Relaxed structures from a DFT study of an adlayer of Cp on Si-terminated tetragonal MoSi2(112)

They can include metastable forms and reference structures, such as a clean host or a free molecule. Learned potentials proposed many of the starting structures, and made any amorphous part.

A slab (C10H10Mo32Si80), relaxed in rev-vdW-DF2 with the first 64 atoms held:
132
Lattice="12.8556 0 0 -0.0108 12.8556 0 0 0 27.5" pbc="T T F"
Si 0.033 0.033 6
Si 6.461 0.033 6
Si 3.244 3.247 6
Si 9.672 3.247 6
Si 0.028 6.461 6
Si 6.456 6.461 6
Si 3.239 9.675 6
Si 9.667 9.675 6
Si 4.03 0.817 6.673
Si 10.458 0.817 6.673
Si 0.814 4.031 6.673
Si 7.242 4.031 6.673
Si 4.025 7.245 6.673
Si 10.453 7.245 6.673
Si 0.808 10.459 6.673
Si 7.236 10.459 6.673
Mo 1.63 1.631 7.321
Mo 8.058 1.631 7.321
Mo 4.841 4.845 7.321
Mo 11.269 4.845 7.321
Mo 1.624 8.059 7.321
Mo 8.052 8.059 7.321
Mo 4.836 11.273 7.321
Mo 11.263 11.273 7.321
Si 5.657 2.445 7.968
Si 12.085 2.445 7.968
Si 2.44 5.659 7.968
Si 8.868 5.659 7.968
Si 5.652 8.873 7.968
Si 12.079 8.873 7.968
Si 2.435 12.087 7.968
Si 8.863 12.087 7.968
Si 0.015 0.015 8.641
Si 6.443 0.015 8.641
Si 3.226 3.229 8.641
Si 9.654 3.229 8.641
Si 0.01 6.443 8.641
Si 6.438 6.443 8.641
Si 3.221 9.657 8.641
Si 9.649 9.657 8.641
Mo 4.042 0.829 9.289
Mo 10.47 0.829 9.289
Mo 0.826 4.043 9.289
Mo 7.253 4.043 9.289
Mo 4.037 7.257 9.289
Mo 10.465 7.257 9.289
Mo 0.82 10.471 9.289
Mo 7.248 10.471 9.289
Si 1.642 1.643 9.937
Si 8.069 1.643 9.937
Si 4.853 4.857 9.937
Si 11.281 4.857 9.937
Si 1.636 8.071 9.937
Si 8.064 8.071 9.937
Si 4.847 11.285 9.937
Si 11.275 11.285 9.937
Si 5.639 2.427 10.609
Si 12.066 2.427 10.609
Si 2.422 5.641 10.609
Si 8.85 5.641 10.609
Si 5.633 8.855 10.609
Si 12.061 8.855 10.609
Si 2.417 12.069 10.609
Si 8.845 12.069 10.609
Mo 0 6.436 11.237
Mo 3.232 9.678 11.216
Mo 9.653 9.67 11.248
Mo 0.021 0.021 11.266
Mo 6.447 0.024 11.263
Mo 3.234 3.231 11.251
Mo 9.658 3.234 11.255
Mo 6.443 6.438 11.266
Si 4.029 0.808 11.843
Si 10.442 0.819 11.841
Si 0.816 4.025 11.843
Si 7.249 4.012 11.841
Si 10.447 7.245 11.837
Si 4.002 7.263 11.859
Si 0.823 10.44 11.855
Si 7.234 10.446 11.863
Si 1.618 1.636 12.739
Si 11.259 4.848 12.717
Si 4.825 4.859 12.723
Si 4.82 11.254 12.665
Si 11.271 11.263 12.746
Si 8.057 1.634 12.785
Si 8.039 8.075 12.756
Si 1.736 8.175 12.926
Mo 5.599 8.842 13.126
Mo 5.607 2.401 13.178
Mo 12.048 2.408 13.172
Mo 2.406 5.629 13.153
Mo 8.828 5.626 13.178
Mo 12.04 8.842 13.152
Mo 2.395 12.034 13.169
Mo 8.829 12.042 13.16
Si 6.44 0.011 13.841
Si 3.205 3.276 13.845
Si 0.032 6.504 13.822
Si 9.648 3.238 13.859
Si 6.395 6.52 13.871
Si 9.624 9.697 13.855
Si 0.036 12.837 13.868
Si 3.404 9.832 14.128
Si 10.471 0.704 14.296
Si 3.858 0.855 14.306
Si 0.667 4.108 14.302
Si 7.043 4.125 14.289
Si 10.381 7.262 14.287
Si 3.834 7.325 14.453
Si 0.847 10.283 14.458
Si 7.069 10.489 14.471
C 3.087 9.548 16.035
C 3.336 8.033 16.258
C 1.568 9.787 16.25
C 7.252 10.439 16.447
H 7.772 8.218 16.506
C 2.011 7.509 16.694
C 1.053 8.458 16.689
C 8.09 9.243 16.694
H 3.72 10.199 16.657
H 6.205 10.407 16.785
H 1.844 6.459 16.942
H 4.167 7.807 16.947
H 0.003 8.281 16.929
H 1.34 10.616 16.941
C 8.088 11.575 16.883
H 7.772 12.617 16.85
C 9.317 9.66 17.14
C 9.315 11.101 17.256
H 10.166 9.014 17.363
H 10.168 11.705 17.566

A slab (C10H10Mo32Si80), relaxed in rev-vdW-DF2 with the first 64 atoms held:
132
Lattice="12.8556 0 0 -0.0108 12.8556 0 0 0 27.5" pbc="T T F"
Si 0.033 0.033 6
Si 6.461 0.033 6
Si 3.244 3.247 6
Si 9.672 3.247 6
Si 0.028 6.461 6
Si 6.456 6.461 6
Si 3.239 9.675 6
Si 9.667 9.675 6
Si 4.03 0.817 6.673
Si 10.458 0.817 6.673
Si 0.814 4.031 6.673
Si 7.242 4.031 6.673
Si 4.025 7.245 6.673
Si 10.453 7.245 6.673
Si 0.808 10.459 6.673
Si 7.236 10.459 6.673
Mo 1.63 1.631 7.321
Mo 8.058 1.631 7.321
Mo 4.841 4.845 7.321
Mo 11.269 4.845 7.321
Mo 1.624 8.059 7.321
Mo 8.052 8.059 7.321
Mo 4.836 11.273 7.321
Mo 11.263 11.273 7.321
Si 5.657 2.445 7.968
Si 12.085 2.445 7.968
Si 2.44 5.659 7.968
Si 8.868 5.659 7.968
Si 5.652 8.873 7.968
Si 12.079 8.873 7.968
Si 2.435 12.087 7.968
Si 8.863 12.087 7.968
Si 0.015 0.015 8.641
Si 6.443 0.015 8.641
Si 3.226 3.229 8.641
Si 9.654 3.229 8.641
Si 0.01 6.443 8.641
Si 6.438 6.443 8.641
Si 3.221 9.657 8.641
Si 9.649 9.657 8.641
Mo 4.042 0.829 9.289
Mo 10.47 0.829 9.289
Mo 0.826 4.043 9.289
Mo 7.253 4.043 9.289
Mo 4.037 7.257 9.289
Mo 10.465 7.257 9.289
Mo 0.82 10.471 9.289
Mo 7.248 10.471 9.289
Si 1.642 1.643 9.937
Si 8.069 1.643 9.937
Si 4.853 4.857 9.937
Si 11.281 4.857 9.937
Si 1.636 8.071 9.937
Si 8.064 8.071 9.937
Si 4.847 11.285 9.937
Si 11.275 11.285 9.937
Si 5.639 2.427 10.609
Si 12.066 2.427 10.609
Si 2.422 5.641 10.609
Si 8.85 5.641 10.609
Si 5.633 8.855 10.609
Si 12.061 8.855 10.609
Si 2.417 12.069 10.609
Si 8.845 12.069 10.609
Mo 0.009 0.006 11.237
Mo 3.248 3.24 11.216
Mo 3.234 9.661 11.248
Mo 6.448 0.021 11.266
Mo 9.656 3.237 11.251
Mo 0.005 6.449 11.265
Mo 6.446 6.446 11.262
Mo 9.653 9.661 11.255
Si 10.452 0.819 11.843
Si 7.233 4.03 11.843
Si 10.435 7.252 11.841
Si 7.239 10.442 11.841
Si 0.809 10.453 11.836
Si 4.011 0.832 11.856
Si 0.831 4.008 11.859
Si 4.012 7.244 11.863
Si 8.062 1.619 12.738
Si 4.821 4.83 12.663
Si 11.282 4.83 12.724
Si 4.825 11.281 12.744
Si 11.267 11.263 12.718
Si 1.642 8.046 12.76
Si 8.054 8.059 12.785
Si 1.746 1.744 12.928
Mo 2.409 5.608 13.126
Mo 5.604 2.405 13.17
Mo 12.055 2.411 13.154
Mo 8.825 5.609 13.178
Mo 5.607 8.838 13.16
Mo 12.047 8.833 13.178
Mo 2.405 12.047 13.152
Mo 8.825 12.05 13.172
Si 0.075 0.038 13.822
Si 9.701 3.208 13.845
Si 6.434 6.439 13.839
Si 6.408 0.049 13.869
Si 0.084 6.402 13.871
Si 3.265 9.633 13.859
Si 9.656 9.652 13.86
Si 3.4 3.414 14.13
Si 10.535 0.671 14.303
Si 7.279 3.859 14.306
Si 10.539 7.057 14.29
Si 0.826 10.387 14.285
Si 7.111 10.48 14.294
Si 3.845 0.862 14.459
Si 0.891 3.848 14.453
Si 4.061 7.073 14.471
C 3.115 3.101 16.037
C 3.351 1.582 16.252
C 1.6 3.352 16.257
C 4.004 7.262 16.448
H 1.828 7.945 16.502
C 2.022 1.069 16.692
C 1.074 2.029 16.696
H 3.766 3.734 16.659
C 2.874 8.189 16.685
H 3.889 6.22 16.786
H 1.842 0.019 16.932
H 4.18 1.353 16.943
H 0.023 1.863 16.944
H 1.374 4.185 16.945
H 6.212 7.616 16.861
C 5.197 8.01 16.888
C 3.381 9.384 17.127
C 4.817 9.273 17.251
H 2.802 10.282 17.343
H 5.483 10.078 17.56

A slab (C15H15Mo32Si80), relaxed in rev-vdW-DF2 with the first 64 atoms held:
142
Lattice="12.8556 0 0 -0.0108 12.8556 0 0 0 27.5" pbc="T T F"
Si 0.033 0.033 6
Si 6.461 0.033 6
Si 3.244 3.247 6
Si 9.672 3.247 6
Si 0.028 6.461 6
Si 6.456 6.461 6
Si 3.239 9.675 6
Si 9.667 9.675 6
Si 4.03 0.817 6.673
Si 10.458 0.817 6.673
Si 0.814 4.031 6.673
Si 7.242 4.031 6.673
Si 4.025 7.245 6.673
Si 10.453 7.245 6.673
Si 0.808 10.459 6.673
Si 7.236 10.459 6.673
Mo 1.63 1.631 7.321
Mo 8.058 1.631 7.321
Mo 4.841 4.845 7.321
Mo 11.269 4.845 7.321
Mo 1.624 8.059 7.321
Mo 8.052 8.059 7.321
Mo 4.836 11.273 7.321
Mo 11.263 11.273 7.321
Si 5.657 2.445 7.968
Si 12.085 2.445 7.968
Si 2.44 5.659 7.968
Si 8.868 5.659 7.968
Si 5.652 8.873 7.968
Si 12.079 8.873 7.968
Si 2.435 12.087 7.968
Si 8.863 12.087 7.968
Si 0.015 0.015 8.641
Si 6.443 0.015 8.641
Si 3.226 3.229 8.641
Si 9.654 3.229 8.641
Si 0.01 6.443 8.641
Si 6.438 6.443 8.641
Si 3.221 9.657 8.641
Si 9.649 9.657 8.641
Mo 4.042 0.829 9.289
Mo 10.47 0.829 9.289
Mo 0.826 4.043 9.289
Mo 7.253 4.043 9.289
Mo 4.037 7.257 9.289
Mo 10.465 7.257 9.289
Mo 0.82 10.471 9.289
Mo 7.248 10.471 9.289
Si 1.642 1.643 9.937
Si 8.069 1.643 9.937
Si 4.853 4.857 9.937
Si 11.281 4.857 9.937
Si 1.636 8.071 9.937
Si 8.064 8.071 9.937
Si 4.847 11.285 9.937
Si 11.275 11.285 9.937
Si 5.639 2.427 10.609
Si 12.066 2.427 10.609
Si 2.422 5.641 10.609
Si 8.85 5.641 10.609
Si 5.633 8.855 10.609
Si 12.061 8.855 10.609
Si 2.417 12.069 10.609
Si 8.845 12.069 10.609
Mo 0.017 0.017 11.249
Mo 6.455 6.46 11.218
Mo 6.443 0.004 11.286
Mo 3.208 3.211 11.26
Mo 9.662 3.229 11.267
Mo -0.001 6.443 11.286
Mo 3.221 9.665 11.266
Mo 9.649 9.658 11.281
Si 4.035 0.814 11.877
Si 10.469 0.805 11.856
Si 0.811 4.036 11.877
Si 7.227 4.049 11.872
Si 4.043 7.231 11.872
Si 10.458 7.237 11.884
Si 0.796 10.469 11.856
Si 7.228 10.464 11.884
Si 8.06 1.662 12.642
Si 8.032 8.038 12.632
Si 1.655 8.062 12.642
Si 1.624 1.625 12.702
Si 11.27 4.845 12.713
Si 4.835 11.274 12.712
Si 11.261 11.27 12.794
Si 4.941 4.944 12.942
Mo 5.633 2.417 13.121
Mo 12.069 2.408 13.144
Mo 2.412 5.634 13.121
Mo 8.81 5.64 13.124
Mo 5.632 8.815 13.124
Mo 2.398 12.07 13.144
Mo 12.05 8.825 13.152
Mo 8.815 12.057 13.153
Si 0.037 0.036 13.849
Si 3.253 3.256 13.848
Si 9.656 3.323 13.885
Si 9.636 9.645 13.877
Si 3.316 9.659 13.885
Si 6.633 0.23 13.971
Si 0.225 6.634 13.971
Si 6.622 6.626 14.107
Si 10.305 0.903 14.301
Si 0.896 10.303 14.301
Si 3.965 0.812 14.444
Si 0.808 3.966 14.443
Si 7.092 4.074 14.464
Si 4.07 7.092 14.464
Si 10.371 7.187 14.46
Si 7.177 10.377 14.46
C 12.677 6.232 15.833
C 6.221 12.682 15.833
C 6.318 6.322 16.018
C 4.74 0.114 16.141
C 0.11 4.741 16.14
C 11.188 6.513 16.15
C 6.503 11.194 16.15
C 6.571 4.811 16.252
C 4.807 6.572 16.253
H 6.918 0.512 16.36
H 0.506 6.919 16.359
C 11.63 4.22 16.562
C 10.677 5.176 16.574
H 6.975 6.979 16.61
C 5.166 10.681 16.575
C 4.21 11.634 16.564
C 5.242 4.289 16.682
C 4.287 5.242 16.682
H 11.461 3.173 16.822
H 9.633 5.004 16.845
H 4.996 9.638 16.846
H 3.163 11.465 16.824
H 4.594 0.888 16.916
H 5.069 3.238 16.922
H 0.883 4.595 16.915
H 3.236 5.068 16.923
H 11.044 7.295 16.916
H 7.286 11.05 16.916
H 7.386 4.594 16.964
H 4.588 7.386 16.964

A slab (C15H15Mo32Si80), relaxed in rev-vdW-DF2 with the first 64 atoms held:
142
Lattice="12.8556 0 0 -0.0108 12.8556 0 0 0 27.5" pbc="T T F"
Si 0.033 0.033 6
Si 6.461 0.033 6
Si 3.244 3.247 6
Si 9.672 3.247 6
Si 0.028 6.461 6
Si 6.456 6.461 6
Si 3.239 9.675 6
Si 9.667 9.675 6
Si 4.03 0.817 6.673
Si 10.458 0.817 6.673
Si 0.814 4.031 6.673
Si 7.242 4.031 6.673
Si 4.025 7.245 6.673
Si 10.453 7.245 6.673
Si 0.808 10.459 6.673
Si 7.236 10.459 6.673
Mo 1.63 1.631 7.321
Mo 8.058 1.631 7.321
Mo 4.841 4.845 7.321
Mo 11.269 4.845 7.321
Mo 1.624 8.059 7.321
Mo 8.052 8.059 7.321
Mo 4.836 11.273 7.321
Mo 11.263 11.273 7.321
Si 5.657 2.445 7.968
Si 12.085 2.445 7.968
Si 2.44 5.659 7.968
Si 8.868 5.659 7.968
Si 5.652 8.873 7.968
Si 12.079 8.873 7.968
Si 2.435 12.087 7.968
Si 8.863 12.087 7.968
Si 0.015 0.015 8.641
Si 6.443 0.015 8.641
Si 3.226 3.229 8.641
Si 9.654 3.229 8.641
Si 0.01 6.443 8.641
Si 6.438 6.443 8.641
Si 3.221 9.657 8.641
Si 9.649 9.657 8.641
Mo 4.042 0.829 9.289
Mo 10.47 0.829 9.289
Mo 0.826 4.043 9.289
Mo 7.253 4.043 9.289
Mo 4.037 7.257 9.289
Mo 10.465 7.257 9.289
Mo 0.82 10.471 9.289
Mo 7.248 10.471 9.289
Si 1.642 1.643 9.937
Si 8.069 1.643 9.937
Si 4.853 4.857 9.937
Si 11.281 4.857 9.937
Si 1.636 8.071 9.937
Si 8.064 8.071 9.937
Si 4.847 11.285 9.937
Si 11.275 11.285 9.937
Si 5.639 2.427 10.609
Si 12.066 2.427 10.609
Si 2.422 5.641 10.609
Si 8.85 5.641 10.609
Si 5.633 8.855 10.609
Si 12.061 8.855 10.609
Si 2.417 12.069 10.609
Si 8.845 12.069 10.609
Mo 3.236 9.674 11.214
Mo 0.011 0.026 11.268
Mo 6.443 0.022 11.274
Mo 3.235 3.232 11.25
Mo 9.663 3.228 11.252
Mo 0 6.424 11.252
Mo 6.44 6.443 11.266
Mo 9.639 9.657 11.286
Si 10.449 0.825 11.85
Si 0.82 4.019 11.835
Si 7.25 4.01 11.847
Si 4.019 0.822 11.865
Si 10.449 7.249 11.871
Si 4.004 7.263 11.865
Si 0.83 10.443 11.868
Si 7.236 10.45 11.879
Si 4.806 11.259 12.632
Si 11.261 4.841 12.704
Si 4.82 4.857 12.71
Si 8.051 8.059 12.713
Si 11.292 11.28 12.662
Si 1.644 1.624 12.775
Si 8.051 1.632 12.79
Si 1.733 8.172 12.937
Mo 8.846 5.623 13.145
Mo 12.052 8.847 13.119
Mo 5.591 8.853 13.125
Mo 2.412 12.039 13.127
Mo 5.61 2.418 13.168
Mo 12.048 2.411 13.181
Mo 2.41 5.623 13.16
Mo 8.825 12.039 13.155
Si 0.016 6.511 13.842
Si 6.428 0 13.857
Si 3.253 3.231 13.858
Si 9.652 3.254 13.852
Si 6.423 6.547 13.881
Si 0.068 12.845 13.871
Si 9.852 9.835 13.96
Si 3.412 9.861 14.134
Si 10.448 0.715 14.31
Si 0.731 4.071 14.274
Si 7.042 4.169 14.281
Si 10.433 7.184 14.437
Si 4.008 0.716 14.471
Si 3.852 7.315 14.454
Si 0.866 10.295 14.459
Si 7.149 10.389 14.459
C 9.459 9.446 15.829
C 3.104 9.547 16.039
C 9.749 7.955 16.14
C 7.971 9.728 16.151
C 3.337 8.027 16.25
C 1.592 9.804 16.262
H 10.147 10.134 16.35
C 3.961 0.902 16.454
H 1.754 1.475 16.502
C 8.415 7.437 16.571
C 7.462 8.392 16.583
C 2.787 1.772 16.682
C 2.004 7.516 16.683
C 1.062 8.481 16.697
H 3.757 10.179 16.661
H 6.151 1.378 16.843
H 8.249 6.391 16.838
H 3.893 12.713 16.793
C 5.117 1.718 16.872
H 1.821 6.465 16.915
H 10.526 7.811 16.912
H 6.42 8.222 16.863
H 0.011 8.319 16.944
H 7.83 10.513 16.916
H 4.153 7.79 16.954
H 1.37 10.637 16.95
C 3.234 3.001 17.1
C 4.673 2.966 17.217
H 2.61 3.872 17.299
H 5.298 3.812 17.504

A slab (C15H15Mo32Si80), relaxed in rev-vdW-DF2 with the first 64 atoms held:
142
Lattice="12.8556 0 0 -0.0108 12.8556 0 0 0 27.5" pbc="T T F"
Si 0.033 0.033 6
Si 6.461 0.033 6
Si 3.244 3.247 6
Si 9.672 3.247 6
Si 0.028 6.461 6
Si 6.456 6.461 6
Si 3.239 9.675 6
Si 9.667 9.675 6
Si 4.03 0.817 6.673
Si 10.458 0.817 6.673
Si 0.814 4.031 6.673
Si 7.242 4.031 6.673
Si 4.025 7.245 6.673
Si 10.453 7.245 6.673
Si 0.808 10.459 6.673
Si 7.236 10.459 6.673
Mo 1.63 1.631 7.321
Mo 8.058 1.631 7.321
Mo 4.841 4.845 7.321
Mo 11.269 4.845 7.321
Mo 1.624 8.059 7.321
Mo 8.052 8.059 7.321
Mo 4.836 11.273 7.321
Mo 11.263 11.273 7.321
Si 5.657 2.445 7.968
Si 12.085 2.445 7.968
Si 2.44 5.659 7.968
Si 8.868 5.659 7.968
Si 5.652 8.873 7.968
Si 12.079 8.873 7.968
Si 2.435 12.087 7.968
Si 8.863 12.087 7.968
Si 0.015 0.015 8.641
Si 6.443 0.015 8.641
Si 3.226 3.229 8.641
Si 9.654 3.229 8.641
Si 0.01 6.443 8.641
Si 6.438 6.443 8.641
Si 3.221 9.657 8.641
Si 9.649 9.657 8.641
Mo 4.042 0.829 9.289
Mo 10.47 0.829 9.289
Mo 0.826 4.043 9.289
Mo 7.253 4.043 9.289
Mo 4.037 7.257 9.289
Mo 10.465 7.257 9.289
Mo 0.82 10.471 9.289
Mo 7.248 10.471 9.289
Si 1.642 1.643 9.937
Si 8.069 1.643 9.937
Si 4.853 4.857 9.937
Si 11.281 4.857 9.937
Si 1.636 8.071 9.937
Si 8.064 8.071 9.937
Si 4.847 11.285 9.937
Si 11.275 11.285 9.937
Si 5.639 2.427 10.609
Si 12.066 2.427 10.609
Si 2.422 5.641 10.609
Si 8.85 5.641 10.609
Si 5.633 8.855 10.609
Si 12.061 8.855 10.609
Si 2.417 12.069 10.609
Si 8.845 12.069 10.609
Mo 9.679 3.241 11.222
Mo 0.016 0.021 11.26
Mo 6.426 0.006 11.253
Mo 3.224 3.238 11.257
Mo 0.018 6.442 11.273
Mo 6.436 6.448 11.265
Mo 9.649 9.647 11.285
Mo 3.222 9.654 11.25
Si 0.818 4.021 11.846
Si 4.008 7.255 11.848
Si 0.811 10.447 11.849
Si 4.03 0.816 11.861
Si 10.447 0.835 11.863
Si 7.253 4.011 11.87
Si 10.442 7.244 11.881
Si 7.235 10.458 11.873
Si 4.853 4.827 12.707
Si 11.257 4.829 12.654
Si 8.049 8.06 12.712
Si 4.828 11.281 12.74
Si 11.27 11.301 12.658
Si 1.647 1.621 12.77
Si 1.624 8.053 12.767
Si 8.161 1.732 12.926
Mo 5.629 2.418 13.139
Mo 8.841 5.599 13.121
Mo 12.029 8.838 13.149
Mo 2.41 12.051 13.132
Mo 8.835 12.061 13.116
Mo 12.04 2.404 13.169
Mo 2.408 5.612 13.183
Mo 5.616 8.853 13.151
Si 6.472 0.054 13.84
Si 3.273 3.221 13.849
Si 0.016 0.044 13.863
Si 6.539 6.424 13.88
Si 12.838 6.463 13.869
Si 3.247 9.68 13.857
Si 9.831 9.865 13.963
Si 9.824 3.401 14.096
Si 0.743 3.99 14.303
Si 4.161 7.061 14.286
Si 0.747 10.444 14.301
Si 7.172 10.462 14.434
Si 3.982 0.758 14.468
Si 10.289 0.841 14.466
Si 7.298 3.843 14.473
Si 10.372 7.166 14.461
C 9.426 9.474 15.829
C 9.569 3.107 16.01
C 7.936 9.767 16.138
C 9.706 7.986 16.153
C 9.83 1.599 16.254
C 8.059 3.351 16.262
H 10.115 10.161 16.35
C 3.87 0.8 16.454
H 1.727 1.55 16.608
H 10.231 3.769 16.59
C 8.366 7.479 16.579
C 7.413 8.434 16.565
C 8.518 1.081 16.734
H 4.418 1.71 16.734
C 7.559 2.029 16.735
C 2.429 0.73 16.762
H 6.366 8.27 16.83
H 5.445 12.054 16.798
H 10.678 1.395 16.93
H 8.193 6.438 16.858
H 10.486 7.843 16.921
H 7.796 10.543 16.913
C 4.394 12.335 16.852
H 8.359 0.036 17.01
H 6.521 1.855 17.024
H 7.845 4.181 16.957
C 3.346 11.541 17.232
C 2.125 12.316 17.181
H 1.134 11.94 17.432
H 3.411 10.493 17.525

A slab (C15H15Mo32Si80), relaxed in rev-vdW-DF2 with the first 64 atoms held:
142
Lattice="12.8556 0 0 -0.0108 12.8556 0 0 0 27.5" pbc="T T F"
Si 0.033 0.033 6
Si 6.461 0.033 6
Si 3.244 3.247 6
Si 9.672 3.247 6
Si 0.028 6.461 6
Si 6.456 6.461 6
Si 3.239 9.675 6
Si 9.667 9.675 6
Si 4.03 0.817 6.673
Si 10.458 0.817 6.673
Si 0.814 4.031 6.673
Si 7.242 4.031 6.673
Si 4.025 7.245 6.673
Si 10.453 7.245 6.673
Si 0.808 10.459 6.673
Si 7.236 10.459 6.673
Mo 1.63 1.631 7.321
Mo 8.058 1.631 7.321
Mo 4.841 4.845 7.321
Mo 11.269 4.845 7.321
Mo 1.624 8.059 7.321
Mo 8.052 8.059 7.321
Mo 4.836 11.273 7.321
Mo 11.263 11.273 7.321
Si 5.657 2.445 7.968
Si 12.085 2.445 7.968
Si 2.44 5.659 7.968
Si 8.868 5.659 7.968
Si 5.652 8.873 7.968
Si 12.079 8.873 7.968
Si 2.435 12.087 7.968
Si 8.863 12.087 7.968
Si 0.015 0.015 8.641
Si 6.443 0.015 8.641
Si 3.226 3.229 8.641
Si 9.654 3.229 8.641
Si 0.01 6.443 8.641
Si 6.438 6.443 8.641
Si 3.221 9.657 8.641
Si 9.649 9.657 8.641
Mo 4.042 0.829 9.289
Mo 10.47 0.829 9.289
Mo 0.826 4.043 9.289
Mo 7.253 4.043 9.289
Mo 4.037 7.257 9.289
Mo 10.465 7.257 9.289
Mo 0.82 10.471 9.289
Mo 7.248 10.471 9.289
Si 1.642 1.643 9.937
Si 8.069 1.643 9.937
Si 4.853 4.857 9.937
Si 11.281 4.857 9.937
Si 1.636 8.071 9.937
Si 8.064 8.071 9.937
Si 4.847 11.285 9.937
Si 11.275 11.285 9.937
Si 5.639 2.427 10.609
Si 12.066 2.427 10.609
Si 2.422 5.641 10.609
Si 8.85 5.641 10.609
Si 5.633 8.855 10.609
Si 12.061 8.855 10.609
Si 2.417 12.069 10.609
Si 8.845 12.069 10.609
Mo 9.663 3.232 11.249
Mo 9.664 9.675 11.214
Mo 0.015 0.021 11.274
Mo 6.439 0.026 11.268
Mo 3.235 3.228 11.253
Mo 0.012 6.443 11.266
Mo 6.428 6.424 11.252
Mo 3.211 9.657 11.285
Si 4.022 0.824 11.85
Si 0.823 4.01 11.846
Si 7.248 4.018 11.835
Si 10.446 0.822 11.865
Si 4.021 7.249 11.871
Si 10.431 7.264 11.865
Si 0.808 10.45 11.879
Si 7.258 10.443 11.868
Si 11.233 11.258 12.63
Si 4.833 4.841 12.703
Si 11.247 4.857 12.708
Si 1.624 8.059 12.713
Si 4.864 11.28 12.663
Si 1.623 1.633 12.79
Si 8.074 1.626 12.779
Si 8.161 8.172 12.938
Mo 2.418 5.623 13.146
Mo 5.624 8.847 13.119
Mo 12.019 8.853 13.125
Mo 8.841 12.04 13.127
Mo 5.62 2.411 13.181
Mo 12.039 2.417 13.167
Mo 8.838 5.623 13.16
Mo 2.397 12.04 13.155
Si 6.443 6.511 13.842
Si 0.001 -0.001 13.855
Si 9.684 3.232 13.861
Si 3.224 3.255 13.853
Si -0.004 6.548 13.881
Si 6.495 12.847 13.871
Si 3.423 9.835 13.96
Si 9.839 9.861 14.135
Si 4.013 0.723 14.31
Si 7.16 4.072 14.274
Si 0.611 4.17 14.279
Si 4.005 7.185 14.437
Si 10.443 0.712 14.471
Si 10.278 7.317 14.454
Si 7.293 10.298 14.459
Si 0.722 10.388 14.459
C 3.031 9.447 15.829
C 9.531 9.548 16.04
C 3.321 7.956 16.141
C 1.544 9.729 16.152
C 9.762 8.028 16.251
C 8.019 9.807 16.262
H 3.719 10.134 16.351
C 10.388 0.911 16.457
H 8.225 1.631 16.498
C 1.987 7.438 16.571
C 1.034 8.393 16.584
C 9.276 1.861 16.673
C 8.429 7.519 16.682
C 7.488 8.485 16.697
H 10.185 10.18 16.663
H 1.82 6.392 16.838
H 10.245 12.729 16.8
H 12.603 1.237 16.853
C 11.595 1.647 16.875
H 8.243 6.468 16.913
H 4.098 7.811 16.912
H -0.008 8.223 16.863
H 6.436 8.322 16.943
H 1.403 10.514 16.916
H 10.578 7.791 16.955
H 7.797 10.64 16.95
C 9.806 3.06 17.084
C 11.238 2.926 17.208
H 9.243 3.974 17.272
H 11.919 3.728 17.493
